Relaxed structures from a DFT study of Al on Si's site next to Zn on Si's site in Si (Fd-3m)

They can include metastable forms, forms that only their symmetry keeps from distorting, and reference structures, such as a clean host or a free molecule. Many lattices were held, and may come from another functional. Learned potentials proposed many of the starting structures, and made any amorphous part.

A supercell with the defect (1 Al, 214 Si and 1 Zn atoms, net moment 1 μB), relaxed in HSE06:
216
Lattice="16.3327 0 0 0 0 16.3327 0 -16.3327 0" pbc="T T T"
Zn 14.136 -1.828 0.464
Si 0.706 -4.78 0.561
Si 11.588 -15.673 0.7
Si 0.73 -15.609 0.663
Si 6.128 -15.65 0.679
Si 3.424 -12.908 0.677
Si 8.851 -12.934 0.682
Si 14.295 -12.932 0.681
Si 0.68 -10.207 0.678
Si 6.126 -10.208 0.68
Si 11.568 -10.213 0.681
Si 3.402 -7.485 0.673
Si 8.827 -7.506 0.684
Si 14.287 -7.488 0.681
Si 6.123 -4.764 0.679
Si 11.521 -4.813 0.693
Si 3.407 -2.037 0.676
Si 8.844 -2.045 0.684
Si 4.779 -14.274 2.038
Si 10.209 -14.294 2.046
Si 15.657 -14.296 2.034
Si 2.042 -11.566 2.039
Si 7.486 -11.57 2.042
Si 12.931 -11.571 2.04
Si 10.191 -8.867 2.042
Si 4.759 -8.846 2.039
Si 15.649 -8.847 2.038
Si 12.885 -6.169 2.048
Si 2.027 -6.11 2.015
Si 7.477 -6.129 2.043
Si 4.763 -3.399 2.037
Si 7.484 -0.68 2.042
Si 2.078 -0.634 2.033
Si 10.191 -3.411 2.05
Al 15.743 -3.513 2.152
Si 12.882 -0.689 2.151
Si 8.843 -15.653 3.406
Si 3.429 -15.626 3.404
Si 14.296 -15.64 3.42
Si 0.681 -12.931 3.4
Si 6.129 -12.92 3.406
Si 11.57 -12.929 3.404
Si 3.395 -10.199 3.401
Si 8.836 -10.215 3.407
Si 14.289 -10.208 3.401
Si 0.664 -7.464 3.388
Si 6.113 -7.483 3.403
Si 11.541 -7.517 3.41
Si 8.834 -4.77 3.41
Si 14.173 -4.794 3.433
Si 3.383 -4.749 3.387
Si 6.123 -2.041 3.403
Si 0.706 -1.923 3.418
Si 11.522 -2.054 3.45
Si 2.027 -3.376 4.748
Si 2.043 -14.287 4.764
Si 7.483 -14.286 4.766
Si 12.925 -14.28 4.775
Si 4.758 -11.56 4.761
Si 10.203 -11.57 4.766
Si 15.652 -11.567 4.762
Si 12.924 -8.855 4.768
Si 2.029 -8.83 4.752
Si 7.476 -8.845 4.763
Si 4.746 -6.116 4.754
Si 10.2 -6.13 4.769
Si 15.621 -6.12 4.758
Si 7.477 -3.403 4.769
Si 12.885 -3.409 4.808
Si 4.767 -0.674 4.765
Si 10.176 -0.679 4.793
Si 15.65 -0.644 4.8
Si 11.569 -15.655 6.128
Si 0.684 -15.628 6.149
Si 6.128 -15.649 6.129
Si 3.403 -12.922 6.123
Si 8.848 -12.932 6.128
Si 14.294 -12.923 6.132
Si 0.679 -10.199 6.118
Si 6.121 -10.205 6.125
Si 11.566 -10.213 6.13
Si 3.394 -7.479 6.118
Si 8.839 -7.488 6.127
Si 14.283 -7.489 6.129
Si 6.113 -4.764 6.122
Si 0.664 -4.75 6.103
Si 3.401 -2.035 6.124
Si 8.828 -2.045 6.144
Si 14.287 -2.042 6.127
Si 11.541 -4.771 6.156
Si 4.763 -14.285 7.484
Si 10.209 -14.292 7.491
Si 15.651 -14.277 7.501
Si 2.04 -11.56 7.48
Si 7.483 -11.567 7.485
Si 12.925 -11.57 7.494
Si 4.757 -8.841 7.48
Si 10.203 -8.848 7.487
Si 15.648 -8.846 7.484
Si 2.029 -6.113 7.469
Si 7.477 -6.124 7.484
Si 12.924 -6.128 7.494
Si 4.759 -3.399 7.485
Si 10.191 -3.403 7.505
Si 15.648 -3.399 7.485
Si 2.043 -0.675 7.49
Si 7.482 -0.675 7.498
Si 12.929 -0.681 7.491
Si 3.409 -15.647 8.846
Si 0.685 -12.917 8.848
Si 6.127 -12.929 8.847
Si 3.404 -10.204 8.842
Si 8.847 -10.21 8.849
Si 14.292 -10.207 8.847
Si 0.678 -7.479 8.837
Si 6.122 -7.486 8.844
Si 3.394 -4.761 8.838
Si 14.289 -4.763 8.846
Si 0.68 -2.04 8.846
Si 6.126 -2.041 8.847
Si 8.854 -15.653 8.855
Si 14.292 -15.652 8.851
Si 11.572 -12.937 8.856
Si 11.566 -7.491 8.852
Si 8.836 -4.768 8.854
Si 11.568 -2.042 8.852
Si 2.046 -14.284 10.202
Si 7.49 -14.29 10.209
Si 12.934 -14.296 10.218
Si 4.764 -11.566 10.205
Si 10.209 -11.571 10.211
Si 15.653 -11.564 10.203
Si 12.925 -8.854 10.209
Si 2.039 -8.841 10.198
Si 7.484 -8.847 10.206
Si 4.759 -6.122 10.199
Si 10.203 -6.127 10.209
Si 15.651 -6.123 10.206
Si 2.041 -3.399 10.206
Si 7.486 -3.403 10.209
Si 12.931 -3.402 10.21
Si 4.776 -0.674 10.2
Si 10.216 -0.681 10.219
Si 15.655 -0.678 10.21
Si 3.423 -2.039 11.547
Si 6.133 -15.651 11.57
Si 11.583 -15.663 11.589
Si 0.69 -15.645 11.561
Si 3.408 -12.928 11.567
Si 8.855 -12.935 11.573
Si 14.297 -12.924 11.564
Si 0.685 -10.209 11.556
Si 6.128 -10.208 11.567
Si 11.573 -10.216 11.575
Si 3.402 -7.483 11.561
Si 8.849 -7.49 11.571
Si 14.294 -7.494 11.561
Si 0.679 -4.761 11.57
Si 6.129 -4.766 11.559
Si 11.569 -4.765 11.567
Si 8.85 -2.043 11.573
Si 14.295 -2.042 11.571
Si 4.773 -14.288 12.926
Si 10.216 -14.298 12.937
Si 15.662 -14.279 12.918
Si 2.046 -11.564 12.923
Si 7.491 -11.571 12.928
Si 12.933 -11.58 12.935
Si 10.209 -8.853 12.93
Si 15.651 -8.862 12.915
Si 4.763 -8.844 12.924
Si 2.042 -6.124 12.926
Si 7.483 -6.127 12.925
Si 12.925 -6.136 12.919
Si 4.778 -3.399 12.912
Si 10.208 -3.408 12.933
Si 15.657 -3.394 12.937
Si 2.073 -0.673 12.898
Si 7.494 -0.68 12.934
Si 12.953 -0.689 12.956
Si 0.729 -2.024 14.25
Si 8.86 -15.66 14.299
Si 14.34 -15.654 14.294
Si 3.413 -15.646 14.284
Si 0.689 -12.922 14.284
Si 6.134 -12.932 14.29
Si 11.583 -12.95 14.302
Si 3.408 -10.207 14.286
Si 8.854 -10.215 14.293
Si 14.292 -10.212 14.29
Si 0.684 -7.51 14.267
Si 6.127 -7.489 14.288
Si 11.569 -7.49 14.293
Si 3.429 -4.765 14.266
Si 8.843 -4.767 14.291
Si 14.296 -4.781 14.279
Si 11.587 -2.063 14.312
Si 6.128 -2.041 14.288
Si 2.074 -14.258 15.644
Si 4.777 -11.56 15.645
Si 2.043 -8.851 15.647
Si 7.48 -8.859 15.647
Si 15.649 -6.16 15.615
Si 4.766 -6.125 15.647
Si 2.077 -3.393 15.606
Si 4.768 -0.677 15.648
Si 15.767 -0.654 15.629
Si 7.493 -14.295 15.652
Si 12.953 -14.317 15.66
Si 10.216 -11.58 15.652
Si 15.655 -11.571 15.65
Si 12.93 -8.852 15.652
Si 10.175 -6.155 15.65
Si 12.882 -3.513 15.662
Si 7.483 -3.403 15.651
Si 10.22 -0.693 15.664
